Relaxed structures from a DFT study of interstitial H in amorphous In-Ga oxide (In:Ga = 1:2)

They can include metastable forms and reference structures, such as a clean host or a free molecule. Learned potentials proposed many of the starting structures, and made any amorphous part.

A periodic cell (Ga48HIn24O108, charge -1), relaxed in r2SCAN:
181
Lattice="12.9683 0 0 0 12.9683 0 0 0 12.9683" pbc="T T T"
O 8.38 2.051 0.107
O 6.584 12.508 0.088
O 6.881 4.78 0.172
O 11.002 10.194 0.158
In 8.628 6 0.263
O 10.33 7.195 0.481
Ga 4.404 2.467 0.624
In 10.534 3.225 0.582
O 3.645 11.21 0.597
In 3.717 5.793 0.651
O 12.159 4.901 0.816
Ga 4.882 12.526 0.765
O 5.324 8.866 0.881
Ga 1.249 11.68 0.884
O 9.331 12.096 0.888
Ga 8.022 0.41 0.974
Ga 0.883 4.136 1.073
O 1.051 9.863 1.079
Ga 12.554 1.154 1.247
O 12.424 12.283 1.247
Ga 7.33 3.495 1.346
Ga 7.221 9.152 1.321
O 6.05 2.093 1.389
O 1.774 0.308 1.53
Ga 11.666 6.549 1.552
O 9.064 4.289 1.697
O 7.628 7.27 1.71
O 2.947 7.474 1.773
Ga 10.981 11.186 1.758
O 10.839 1.655 1.883
O 0.502 2.631 2.084
O 2.047 5.068 2.133
O 3.363 2.508 2.152
O 4.876 5.295 2.307
O 6.522 10.785 2.337
Ga 4.275 8.548 2.39
O 0.015 7.285 2.551
O 8.706 9.401 2.564
O 4.692 12.965 2.653
Ga 2.924 0.838 2.807
Ga 0.371 9.274 2.79
O 7.901 0.496 2.872
O 11.572 9.724 2.929
O 10.391 6.313 2.999
Ga 1.75 6.784 3.093
Ga 8.888 7.647 3.127
O 7.018 3.744 3.235
O 3.698 10.05 3.323
Ga 5.065 11.245 3.347
In 8.267 11.313 3.399
O 10.333 11.9 3.42
In 6.221 1.72 3.5
In 3.525 4.124 3.539
Ga 6.061 6.063 3.523
O 1.065 10.973 3.541
O 5.401 7.849 3.696
In 10.191 1.024 3.754
In 8.939 4.554 3.79
Ga 0.283 2.64 3.941
O 1.571 8.452 4.018
O 12.403 1.041 4.183
O 7.84 6.358 4.206
O 2.464 0.441 4.54
O 9.89 2.931 4.502
O 12.402 4.135 4.547
O 4.398 2.414 4.622
O 2.442 5.713 4.576
Ga 11.193 6.593 4.661
Ga 2.254 10.045 4.709
O 5.087 5.209 4.912
O 9.936 8.02 4.887
In 10.839 10.09 4.898
In 0.542 12.455 4.912
O 1.838 3.098 4.97
O 5.634 11.056 5.054
O 12.859 6.54 5.295
O 8.836 10.62 5.275
O 6.932 1.955 5.434
Ga 0.884 4.889 5.557
In 5.323 8.854 5.553
O 10.082 5.541 5.745
O 9.501 0.513 5.761
Ga 2.999 1.681 5.866
In 5.614 3.497 5.974
O 3.328 9.265 6.002
Ga 3.629 5.993 6.132
O 12.391 9.201 6.08
In 10.971 3.594 6.21
Ga 8.784 7.053 6.169
O 1.468 11.123 6.215
O 7.425 8.428 6.295
O 11.817 11.756 6.274
Ga 8.277 1.615 6.603
Ga 0.449 7.723 6.612
Ga 7.686 10.287 6.679
H 7.209 11.97 6.68
O 4.802 7.215 6.81
Ga 10.896 0.251 6.917
O 1.887 6.404 6.928
In 5.296 12.037 6.944
O 11.885 1.808 6.982
O 3.791 4.324 7.011
O 4.462 1.008 7.066
O 9.175 3.079 7.24
O 0.137 4.13 7.18
O 7.699 5.973 7.219
O 1.737 1.179 7.293
Ga 0.005 10.555 7.365
O 5.84 9.964 7.454
Ga 2.973 9.643 7.757
O 6.182 3.414 7.926
Ga 0.407 2.343 8.04
O 9.682 7.812 7.952
O 1.227 8.996 8.024
O 3.521 11.402 7.98
O 7.478 0.925 8.136
O 12.511 6.892 8.121
In 6.441 7.417 8.083
O 8.726 10.625 8.194
In 8.022 4.338 8.42
Ga 2.304 12.725 8.457
O 10.072 12.957 8.544
In 1.198 5.368 8.641
Ga 4.636 4.52 8.662
Ga 10.787 6.606 8.787
Ga 9.988 9.455 8.811
O 11.793 9.757 8.761
Ga 8.228 12.347 8.845
O 0.726 11.743 8.894
In 5.48 1.525 8.969
O 10.023 4.983 9.019
O 3.974 8.928 9.171
O 6.175 11.93 9.2
O 5.819 5.82 9.297
O 1.326 3.368 9.421
Ga 5.481 10.125 9.394
Ga 0.032 8.356 9.489
O 12.529 1.477 9.636
O 3.148 5.409 9.567
O 6.767 8.764 9.678
O 3.253 0.427 9.883
O 4.512 3.126 9.866
Ga 10.897 0.697 10.023
O 1.21 7.013 10.231
O 7.646 3.845 10.437
O 11.508 7.217 10.428
In 3.372 7.34 10.408
Ga 10.313 3.974 10.522
O 9.793 2.13 10.555
O 9.585 9.29 10.647
Ga 0.062 11.449 10.633
O 12.168 4.176 10.673
O 8.329 12.207 10.73
O 6.48 1.197 10.826
Ga 0.139 2.561 11.032
In 2.877 3.697 10.967
O 0.172 9.59 11.038
O 11.334 12.142 10.973
Ga 7.846 8.566 11.144
Ga 6.47 12.289 11.149
Ga 7.973 2.212 11.221
O 5.313 10.696 11.243
In 6.25 5.342 11.283
O 7.866 6.789 11.425
Ga 2.594 0.468 11.581
In 12.882 5.856 11.654
O 1.766 2.099 11.806
O 4.59 6.545 11.887
O 2.923 8.82 11.929
O 1.341 12.068 11.922
In 9.544 11.145 12.008
O 9.842 4.566 12.142
In 11.111 8.491 12.057
O 1.596 4.804 12.409
Ga 1.197 8.891 12.502
O 12.16 2.113 12.615
O 4.203 3.948 12.616
O 7.859 9.659 12.611
Ga 4.339 9.834 12.577
O 4.052 0.864 12.711
O 12.947 7.548 12.836

A periodic cell (Ga48HIn24O108, charge -1), relaxed in HSE06:
181
Lattice="12.9683 0 0 0 12.9683 0 0 0 12.9683" pbc="T T T"
O 8.336 2.055 0.113
O 6.572 12.515 0.076
O 6.872 4.785 0.162
O 10.991 10.193 0.155
In 8.629 6.002 0.272
O 10.353 7.171 0.461
Ga 4.373 2.462 0.644
In 10.558 3.268 0.606
O 3.667 11.207 0.586
In 3.771 5.789 0.677
Ga 4.877 12.537 0.763
O 12.15 4.899 0.854
O 5.344 8.876 0.889
Ga 1.22 11.693 0.874
O 9.341 12.118 0.854
Ga 8.01 0.402 0.97
Ga 0.878 4.143 1.075
O 1.042 9.876 1.06
Ga 12.533 1.173 1.242
O 12.408 12.304 1.245
Ga 7.326 3.478 1.315
Ga 7.247 9.163 1.318
O 6.019 2.094 1.392
O 1.771 0.293 1.544
Ga 11.661 6.546 1.569
O 9.059 4.304 1.689
O 7.662 7.295 1.685
O 2.993 7.457 1.788
Ga 10.969 11.198 1.75
O 10.831 1.682 1.887
O 0.495 2.634 2.084
O 2.06 5.07 2.118
O 3.35 2.492 2.179
O 4.88 5.273 2.342
Ga 4.303 8.551 2.396
O 6.539 10.783 2.357
O 0.037 7.299 2.512
O 8.707 9.399 2.593
O 4.686 12.952 2.654
Ga 2.922 0.817 2.816
Ga 0.377 9.276 2.775
O 7.881 0.481 2.863
O 11.585 9.756 2.941
O 10.393 6.329 3.011
Ga 1.762 6.784 3.079
Ga 8.87 7.637 3.142
O 7.033 3.703 3.204
O 3.721 10.043 3.332
Ga 5.077 11.245 3.355
In 8.268 11.31 3.417
O 10.311 11.915 3.399
In 6.228 1.727 3.494
In 3.508 4.107 3.549
O 1.083 10.963 3.527
Ga 6.037 6.051 3.567
In 10.196 1.03 3.748
O 5.406 7.842 3.716
In 8.913 4.539 3.771
Ga 0.283 2.63 3.94
O 1.573 8.45 4.001
O 12.402 1.034 4.187
O 7.824 6.323 4.172
O 2.446 0.434 4.545
O 9.885 2.94 4.485
O 4.388 2.399 4.633
O 12.397 4.116 4.559
O 2.432 5.7 4.574
Ga 11.173 6.578 4.683
Ga 2.259 10.032 4.703
O 5.077 5.174 4.933
O 9.923 8.007 4.906
In 10.835 10.074 4.896
In 0.533 12.431 4.88
O 1.835 3.089 4.96
O 5.63 11.053 5.067
O 12.85 6.538 5.288
O 8.85 10.622 5.283
O 6.929 1.973 5.428
Ga 0.875 4.885 5.548
In 5.322 8.861 5.559
O 9.512 0.536 5.751
O 10.08 5.538 5.774
Ga 2.987 1.662 5.866
In 5.577 3.461 5.999
O 3.332 9.266 6.002
Ga 3.626 5.986 6.135
O 12.379 9.197 6.078
In 10.959 3.582 6.191
Ga 8.824 7.077 6.242
O 1.453 11.113 6.188
O 7.433 8.424 6.309
O 11.819 11.762 6.262
Ga 8.272 1.614 6.594
Ga 0.437 7.718 6.611
Ga 7.694 10.277 6.685
H 7.213 11.959 6.685
O 4.812 7.21 6.787
Ga 10.903 0.259 6.906
O 1.89 6.419 6.92
O 11.883 1.824 6.984
O 3.789 4.335 7.035
In 5.296 12.023 6.961
O 4.475 0.997 7.073
O 9.17 3.077 7.231
O 0.163 4.138 7.175
O 1.75 1.2 7.316
O 7.722 5.994 7.266
Ga 0.008 10.556 7.35
O 5.839 9.952 7.457
Ga 2.976 9.636 7.757
O 6.183 3.425 7.933
Ga 0.408 2.362 8.043
O 9.72 7.812 7.957
O 1.226 9.001 8.012
O 3.507 11.399 7.958
O 7.467 0.907 8.111
O 12.521 6.886 8.125
In 6.423 7.411 8.079
O 8.74 10.619 8.192
In 8.034 4.33 8.412
O 10.068 0.004 8.529
Ga 2.305 12.724 8.459
In 1.224 5.379 8.625
Ga 4.631 4.52 8.684
Ga 10.807 6.597 8.802
Ga 10.003 9.458 8.817
O 11.802 9.758 8.751
Ga 8.227 12.342 8.835
O 0.722 11.752 8.883
In 5.491 1.538 8.962
O 10.017 4.99 9.042
O 3.976 8.917 9.173
O 6.178 11.91 9.194
O 5.794 5.836 9.307
O 1.3 3.402 9.432
Ga 5.494 10.107 9.397
Ga 0.042 8.367 9.483
O 12.509 1.513 9.637
O 3.145 5.409 9.588
O 6.777 8.746 9.674
O 3.249 0.392 9.892
O 4.482 3.107 9.854
Ga 10.89 0.71 10.009
O 1.223 7.022 10.215
O 7.628 3.851 10.422
O 11.525 7.238 10.424
In 3.38 7.336 10.421
Ga 10.306 3.974 10.537
O 9.778 2.133 10.554
O 9.601 9.288 10.648
Ga 0.063 11.457 10.619
O 12.146 4.198 10.707
O 8.33 12.182 10.714
O 6.499 1.186 10.796
O 11.335 12.151 10.95
Ga 0.129 2.587 11.036
In 2.867 3.696 10.972
O 0.191 9.604 11.02
Ga 7.861 8.579 11.141
Ga 6.478 12.28 11.138
Ga 7.965 2.229 11.225
O 5.333 10.679 11.239
In 6.285 5.385 11.275
O 7.881 6.807 11.442
Ga 2.587 0.466 11.578
In 12.907 5.879 11.633
O 1.756 2.091 11.775
O 4.593 6.528 11.893
O 2.939 8.815 11.935
O 1.327 12.074 11.921
In 9.558 11.153 11.994
In 11.121 8.489 12.066
O 9.801 4.539 12.151
O 1.546 4.768 12.391
Ga 1.208 8.911 12.483
O 12.153 2.136 12.622
O 4.146 3.941 12.645
O 7.876 9.668 12.607
Ga 4.358 9.834 12.579
O 4.03 0.868 12.721
O 12.963 7.562 12.803

A periodic cell (Ga48HIn24O108, charge -1), relaxed in r2SCAN:
181
Lattice="12.9683 0 0 0 12.9683 0 0 0 12.9683" pbc="T T T"
O 6.597 12.575 0.058
O 6.904 4.832 0.234
O 11.021 10.156 0.179
In 8.676 6.003 0.28
In 10.386 3.092 0.482
O 10.37 7.187 0.523
Ga 4.476 2.454 0.695
In 3.715 5.793 0.684
O 3.606 11.161 0.693
O 12.195 4.952 0.806
O 9.393 12.101 0.82
Ga 4.918 12.417 0.813
Ga 8.101 0.417 0.913
O 5.407 8.831 0.915
Ga 1.214 11.675 0.87
Ga 0.897 4.196 1.114
O 1.07 9.866 1.082
Ga 12.598 1.159 1.176
O 1.692 0.397 1.341
O 12.411 12.274 1.284
Ga 7.274 9.234 1.353
O 6.088 2.201 1.619
Ga 7.178 3.701 1.591
Ga 11.745 6.592 1.59
O 9.033 4.198 1.711
O 7.742 7.315 1.725
Ga 10.943 11.188 1.77
O 10.908 1.681 1.86
O 3.07 7.517 1.852
O 0.512 2.66 2.068
O 3.354 2.572 2.17
O 2.052 5.142 2.166
O 4.877 5.236 2.305
O 6.436 10.907 2.35
Ga 4.482 8.482 2.478
O 4.535 0.035 2.598
O 0.086 7.364 2.589
Ga 2.802 0.898 2.665
O 8.656 9.5 2.667
O 8.065 0.646 2.766
Ga 0.488 9.357 2.849
O 10.451 6.336 3.039
O 11.693 9.825 2.991
Ga 1.818 6.886 3.153
Ga 8.904 7.722 3.183
O 7.019 4.179 3.39
O 10.264 11.885 3.409
O 1.319 11.064 3.495
In 8.145 11.469 3.525
In 6.197 1.349 3.632
In 3.508 4.175 3.557
Ga 6.156 5.894 3.575
Ga 5.106 11.455 3.637
In 10.166 1.043 3.671
O 5.586 7.684 3.734
O 4.164 9.854 3.68
In 9.08 4.627 3.788
Ga 0.119 2.692 3.879
O 1.703 8.581 4.044
O 12.336 1.059 4.185
O 7.974 6.444 4.327
O 2.194 0.67 4.397
O 9.884 2.939 4.523
O 12.301 4.186 4.56
O 2.433 5.772 4.624
Ga 11.215 6.637 4.721
O 6.371 12.413 4.653
O 4.319 2.352 4.843
Ga 2.482 10.193 4.806
In 0.442 12.4 4.829
O 1.71 3.254 4.867
O 5.005 5.211 4.949
O 9.968 8.053 4.937
In 10.825 10.1 4.898
H 3.247 12.559 4.914
O 3.843 11.809 5.149
O 7.056 2.213 5.299
O 12.898 6.594 5.304
O 8.839 10.626 5.318
Ga 0.817 4.928 5.543
O 9.563 0.491 5.644
In 5.249 8.667 5.551
Ga 2.706 1.92 5.714
O 10.145 5.537 5.823
In 5.659 3.566 5.984
Ga 8.732 6.89 6.137
O 3.281 9.124 6.125
O 12.415 9.2 6.092
Ga 3.586 5.967 6.213
O 11.787 11.731 6.241
In 10.922 3.538 6.265
O 1.434 11.202 6.253
O 7.388 8.245 6.444
Ga 8.252 1.485 6.463
Ga 0.496 7.749 6.648
Ga 7.781 10.043 6.627
O 5.976 10.389 6.608
Ga 10.884 0.244 6.874
O 4.822 7.13 6.919
In 5.316 12.376 6.85
O 11.935 1.771 6.971
O 1.889 6.417 7.004
O 3.76 4.275 7.054
O 0.152 4.115 7.182
O 7.654 5.747 7.179
O 1.901 1.251 7.296
O 9.156 2.84 7.326
Ga 12.958 10.549 7.361
O 7.409 0.237 7.53
Ga 2.968 9.64 7.829
O 6.134 3.218 7.945
O 9.626 7.695 8.003
Ga 0.431 2.338 8.053
O 12.51 6.877 8.13
O 1.223 9.005 8.086
O 8.733 10.485 8.142
O 3.573 11.348 8.112
In 6.497 7.214 8.161
In 7.991 4.157 8.437
Ga 2.291 12.635 8.457
O 10.064 12.915 8.502
Ga 4.617 4.395 8.703
In 1.19 5.341 8.678
Ga 10.795 6.522 8.783
Ga 9.993 9.338 8.808
O 11.777 9.717 8.762
Ga 8.258 12.181 8.803
O 0.683 11.749 8.878
In 5.133 1.325 8.965
O 10.038 4.883 8.953
O 4.041 8.868 9.175
O 5.84 5.657 9.341
O 6.296 11.631 9.282
O 1.348 3.335 9.436
Ga 0.014 8.322 9.505
O 12.549 1.448 9.608
O 3.157 5.369 9.598
O 6.742 8.718 9.646
Ga 5.406 10.061 9.631
O 3.168 0.405 9.919
O 4.468 3.039 9.931
Ga 10.902 0.67 9.972
O 1.2 6.983 10.254
O 11.493 7.169 10.438
In 3.349 7.292 10.441
O 9.805 2.115 10.461
O 7.661 3.807 10.474
Ga 10.329 3.948 10.502
O 6.528 1.083 10.586
O 12.192 4.167 10.643
O 9.579 9.257 10.645
Ga 0.072 11.431 10.631
O 8.415 12.215 10.693
O 11.355 12.132 10.949
Ga 0.144 2.537 11.011
In 2.881 3.701 11.043
O 0.169 9.574 11.038
Ga 7.966 2.12 11.128
Ga 6.547 12.229 11.143
Ga 7.839 8.553 11.15
In 6.248 5.289 11.342
O 7.857 6.777 11.438
O 5.271 10.668 11.398
Ga 2.594 0.477 11.67
In 12.853 5.821 11.706
O 1.754 2.105 11.847
O 4.594 6.529 11.909
O 1.349 12.04 11.912
O 2.914 8.784 11.95
In 9.614 11.133 11.975
O 9.896 4.59 12.122
In 11.104 8.459 12.064
O 1.647 4.841 12.447
O 12.117 2.069 12.548
Ga 1.181 8.887 12.512
O 4.279 3.921 12.645
O 7.872 9.683 12.599
Ga 4.296 9.766 12.705
O 4.097 0.841 12.775
O 8.446 1.956 12.915
O 12.949 7.542 12.85

A periodic cell (Ga48HIn24O108, charge -1), relaxed in HSE06:
181
Lattice="12.9683 0 0 0 12.9683 0 0 0 12.9683" pbc="T T T"
O 6.578 12.573 0.043
O 6.881 4.862 0.227
O 11.028 10.156 0.165
In 8.683 5.997 0.296
In 10.294 3.039 0.464
O 10.382 7.177 0.516
Ga 4.448 2.453 0.727
In 3.759 5.783 0.71
O 3.625 11.155 0.673
O 12.221 4.99 0.795
O 9.401 12.096 0.788
Ga 4.896 12.434 0.784
Ga 8.093 0.388 0.888
O 5.419 8.823 0.929
Ga 1.18 11.689 0.854
Ga 12.564 1.18 1.144
Ga 0.899 4.219 1.112
O 1.071 9.883 1.074
O 12.394 12.299 1.274
O 1.701 0.381 1.351
Ga 7.3 9.231 1.358
O 6.072 2.235 1.642
Ga 7.087 3.784 1.632
Ga 11.757 6.6 1.588
O 8.978 4.196 1.701
O 7.768 7.32 1.725
Ga 10.941 11.187 1.759
O 10.9 1.708 1.868
O 3.111 7.482 1.889
O 0.491 2.664 2.031
O 3.347 2.544 2.21
O 2.064 5.133 2.181
O 4.897 5.193 2.333
O 6.474 10.855 2.366
Ga 4.504 8.483 2.494
O 4.555 0.021 2.586
O 0.103 7.371 2.583
O 8.072 0.63 2.731
Ga 2.809 0.862 2.678
O 8.696 9.485 2.67
Ga 0.512 9.357 2.846
O 10.463 6.332 3.041
O 11.725 9.858 3.003
Ga 1.828 6.876 3.167
Ga 8.915 7.714 3.19
O 7.021 4.204 3.435
O 10.251 11.886 3.385
O 1.339 11.048 3.496
In 8.16 11.443 3.526
In 6.235 1.318 3.61
In 3.492 4.155 3.575
Ga 6.137 5.887 3.643
Ga 5.135 11.447 3.63
In 10.152 1.028 3.653
O 4.182 9.859 3.685
Ga 0.085 2.664 3.834
In 9.077 4.64 3.761
O 5.58 7.673 3.764
O 1.721 8.573 4.045
O 12.322 1.036 4.182
O 7.986 6.452 4.338
O 2.187 0.627 4.399
O 9.833 2.929 4.476
O 12.258 4.142 4.552
O 6.414 12.399 4.609
O 2.4 5.736 4.658
Ga 11.217 6.612 4.731
O 1.666 3.215 4.811
Ga 2.495 10.193 4.814
In 0.433 12.373 4.802
O 4.257 2.354 4.882
O 9.99 8.034 4.946
In 10.843 10.076 4.897
H 3.278 12.551 4.93
O 4.975 5.183 4.975
O 3.889 11.82 5.16
O 6.995 2.184 5.307
O 12.897 6.561 5.324
O 8.875 10.613 5.314
Ga 0.785 4.873 5.493
O 9.573 0.518 5.638
In 5.261 8.687 5.561
Ga 2.645 1.898 5.699
O 10.141 5.509 5.811
In 5.592 3.522 6.009
Ga 8.747 6.893 6.145
O 3.31 9.153 6.138
O 12.426 9.194 6.09
In 10.856 3.498 6.21
Ga 3.577 5.985 6.238
O 1.429 11.2 6.227
O 11.796 11.74 6.233
Ga 8.222 1.463 6.447
O 7.411 8.252 6.456
Ga 7.806 10.046 6.622
O 6.008 10.402 6.576
Ga 0.503 7.744 6.652
Ga 10.896 0.258 6.862
O 4.858 7.136 6.894
In 5.301 12.351 6.912
O 11.915 1.817 6.977
O 3.741 4.315 7.099
O 1.955 6.549 7.059
O 0.257 4.134 7.162
O 7.691 5.769 7.216
O 1.882 1.27 7.306
O 9.112 2.838 7.294
Ga 0.001 10.55 7.354
O 7.417 0.192 7.506
Ga 2.969 9.641 7.843
O 6.121 3.248 7.953
O 9.668 7.692 7.999
Ga 0.431 2.38 8.056
O 12.531 6.873 8.138
O 1.218 9.047 8.095
O 8.752 10.477 8.139
O 3.544 11.361 8.105
In 6.506 7.212 8.151
In 7.995 4.154 8.429
Ga 2.276 12.651 8.464
O 10.068 12.932 8.487
In 1.25 5.371 8.646
Ga 4.621 4.41 8.732
Ga 10.819 6.516 8.792
Ga 10.01 9.33 8.807
O 11.785 9.72 8.756
Ga 8.273 12.169 8.791
O 0.669 11.775 8.869
In 5.094 1.335 8.979
O 10.035 4.89 8.971
O 4.042 8.87 9.19
O 6.294 11.593 9.271
O 5.83 5.687 9.351
O 1.318 3.382 9.457
Ga 0.027 8.334 9.502
O 12.535 1.488 9.598
O 3.165 5.379 9.635
O 6.758 8.687 9.655
Ga 5.431 10.023 9.654
O 3.144 0.411 9.931
O 4.439 3.041 9.937
Ga 10.901 0.692 9.955
O 1.216 7.001 10.252
O 9.788 2.129 10.432
O 11.511 7.185 10.438
O 7.63 3.808 10.455
Ga 10.326 3.958 10.515
In 3.354 7.295 10.466
O 6.53 1.062 10.554
O 9.596 9.255 10.645
Ga 0.067 11.442 10.615
O 12.171 4.193 10.688
O 8.411 12.184 10.677
O 11.351 12.148 10.925
Ga 0.117 2.564 11.013
O 0.19 9.595 11.025
Ga 7.95 2.122 11.097
In 2.867 3.713 11.057
Ga 6.551 12.214 11.123
Ga 7.865 8.554 11.155
In 6.284 5.342 11.332
O 5.3 10.642 11.405
O 7.888 6.784 11.456
Ga 2.566 0.499 11.675
In 12.888 5.845 11.7
O 1.723 2.121 11.843
O 4.597 6.519 11.924
O 1.327 12.061 11.909
O 2.926 8.779 11.97
In 9.636 11.135 11.954
O 9.846 4.554 12.136
In 11.107 8.451 12.07
O 1.646 4.852 12.45
O 12.06 2.058 12.523
Ga 1.186 8.912 12.498
O 7.892 9.673 12.603
O 4.229 3.911 12.684
Ga 4.318 9.754 12.715
O 4.074 0.86 12.776
O 12.956 7.568 12.834
O 8.444 1.904 12.867

A periodic cell (Ga48In24O108), relaxed in r2SCAN:
180
Lattice="12.9683 0 0 0 12.9683 0 0 0 12.9683" pbc="T T T"
O 8.475 2.117 0.001
O 6.718 12.629 0.003
O 6.952 4.809 0.15
In 8.751 5.978 0.185
O 11.02 10.166 0.165
In 10.589 3.209 0.511
O 10.403 7.21 0.474
In 3.684 5.805 0.676
O 3.646 11.174 0.746
O 9.517 12.2 0.702
Ga 8.207 0.473 0.832
Ga 4.474 2.386 0.803
O 12.16 4.96 0.865
O 5.452 8.793 0.917
Ga 1.394 11.698 0.875
Ga 5.118 12.309 0.931
Ga 0.85 4.18 1.137
O 1.103 9.895 1.059
Ga 12.721 1.18 1.217
Ga 7.321 9.042 1.193
O 12.527 12.296 1.214
O 1.78 0.444 1.382
Ga 7.354 3.587 1.398
O 6.181 2.136 1.495
O 9.149 4.26 1.624
Ga 11.756 6.655 1.588
O 7.825 7.242 1.645
Ga 11.031 11.274 1.703
O 10.992 1.682 1.825
O 3.071 7.543 1.825
O 1.993 5.196 2.142
O 0.643 2.655 2.171
O 6.281 11.202 2.18
O 4.85 5.26 2.285
O 3.606 2.501 2.493
Ga 4.567 8.344 2.49
O 4.558 0.112 2.635
O 0.078 7.438 2.603
O 8.171 0.652 2.693
O 8.368 9.466 2.695
Ga 2.834 0.838 2.788
Ga 0.521 9.442 2.831
O 10.469 6.354 3.023
O 11.723 9.899 2.963
O 7.101 4.078 3.205
Ga 1.81 6.981 3.16
Ga 8.84 7.69 3.189
O 10.234 11.887 3.329
In 6.331 1.31 3.442
O 1.374 11.149 3.44
In 8.106 11.471 3.428
In 3.402 4.306 3.498
In 10.212 1.052 3.639
Ga 6.152 5.684 3.582
Ga 5.034 11.469 3.613
In 9.113 4.621 3.702
O 4.333 9.732 3.685
O 5.576 7.474 3.769
Ga 0.398 2.515 4.022
O 1.726 8.679 4.029
O 12.3 1.017 4.247
O 7.969 6.356 4.306
O 1.958 0.936 4.413
O 9.896 2.947 4.475
O 2.493 5.899 4.595
O 6.407 12.398 4.597
O 12.512 4.001 4.66
Ga 11.222 6.703 4.697
Ga 2.562 10.29 4.787
In 0.437 12.366 4.843
O 4.979 4.865 4.918
O 9.921 8.074 4.87
In 10.81 10.125 4.85
O 3.772 11.815 4.973
O 2.042 3.322 5.128
O 6.849 2.179 5.218
O 8.82 10.642 5.239
O 12.905 6.564 5.275
In 5.231 8.649 5.486
O 9.415 0.48 5.601
Ga 0.862 4.919 5.672
O 10.185 5.553 5.788
Ga 2.625 1.728 5.989
Ga 8.729 6.852 6.099
O 3.288 9.146 6.116
O 12.356 9.168 6.066
In 5.406 3.278 6.162
In 10.917 3.535 6.223
Ga 3.585 5.917 6.197
O 1.389 11.159 6.25
O 11.723 11.727 6.253
Ga 8.099 1.484 6.399
O 7.395 8.226 6.368
Ga 7.781 10.022 6.545
In 5.18 12.285 6.488
O 4.339 1.386 6.603
Ga 0.479 7.734 6.625
O 5.977 10.348 6.608
Ga 10.764 0.241 6.82
O 4.834 7.075 6.83
O 11.794 1.762 7.014
O 1.827 6.251 6.972
O 9.044 2.838 7.206
O 3.781 4.294 7.157
O 7.676 5.772 7.206
O 0.054 4.086 7.286
Ga 12.921 10.52 7.334
O 1.623 1.13 7.421
O 7.081 0.339 7.526
Ga 2.948 9.755 7.772
O 3.608 11.503 7.937
O 9.627 7.736 7.969
O 1.231 8.987 8.036
Ga 0.289 2.328 8.111
O 6.15 3.157 8.062
O 12.507 6.898 8.117
In 6.498 7.258 8.098
O 8.68 10.532 8.076
O 9.89 0.018 8.45
In 8.021 4.162 8.404
Ga 2.3 12.678 8.515
Ga 10.783 6.549 8.75
Ga 9.982 9.399 8.74
O 11.779 9.747 8.735
Ga 8.098 12.211 8.737
Ga 4.585 4.49 8.798
In 1.123 5.301 8.753
O 10.083 4.869 8.876
O 0.786 11.695 8.948
In 5.268 1.461 9.132
O 3.982 8.99 9.164
O 5.804 5.766 9.328
O 6.181 11.75 9.316
O 1.394 3.272 9.454
Ga 0.018 8.337 9.482
O 12.486 1.454 9.647
O 3.103 5.394 9.638
O 6.729 8.774 9.586
Ga 5.393 10.11 9.647
O 3.407 0.449 9.86
Ga 10.838 0.646 9.911
O 4.561 3.169 10.08
O 1.185 7.013 10.257
O 7.703 3.892 10.444
Ga 10.408 3.948 10.429
O 11.484 7.173 10.417
In 3.333 7.342 10.419
O 9.828 2.132 10.472
O 6.667 1.129 10.617
O 12.262 4.183 10.562
O 9.606 9.283 10.577
O 8.406 12.136 10.612
Ga 0.128 11.452 10.676
O 11.375 12.133 10.887
Ga 0.229 2.533 11
Ga 7.878 8.583 11.048
O 0.166 9.579 11.046
In 2.88 3.722 11.116
Ga 8.031 2.248 11.168
Ga 6.589 12.242 11.165
In 6.282 5.363 11.301
O 7.883 6.816 11.384
O 5.305 10.654 11.439
Ga 2.78 0.452 11.661
In 12.801 5.826 11.712
O 1.851 2.015 11.782
O 4.553 6.477 11.877
In 9.65 11.139 11.911
O 1.492 12.039 11.887
O 10.012 4.613 12.048
In 11.139 8.491 12.026
O 2.936 8.791 11.961
O 1.555 4.796 12.444
Ga 1.195 8.885 12.515
O 7.911 9.667 12.533
O 12.324 2.229 12.635
Ga 4.303 9.77 12.746
O 4.206 0.776 12.836
O 4.117 3.862 12.827
O 12.967 7.537 12.859
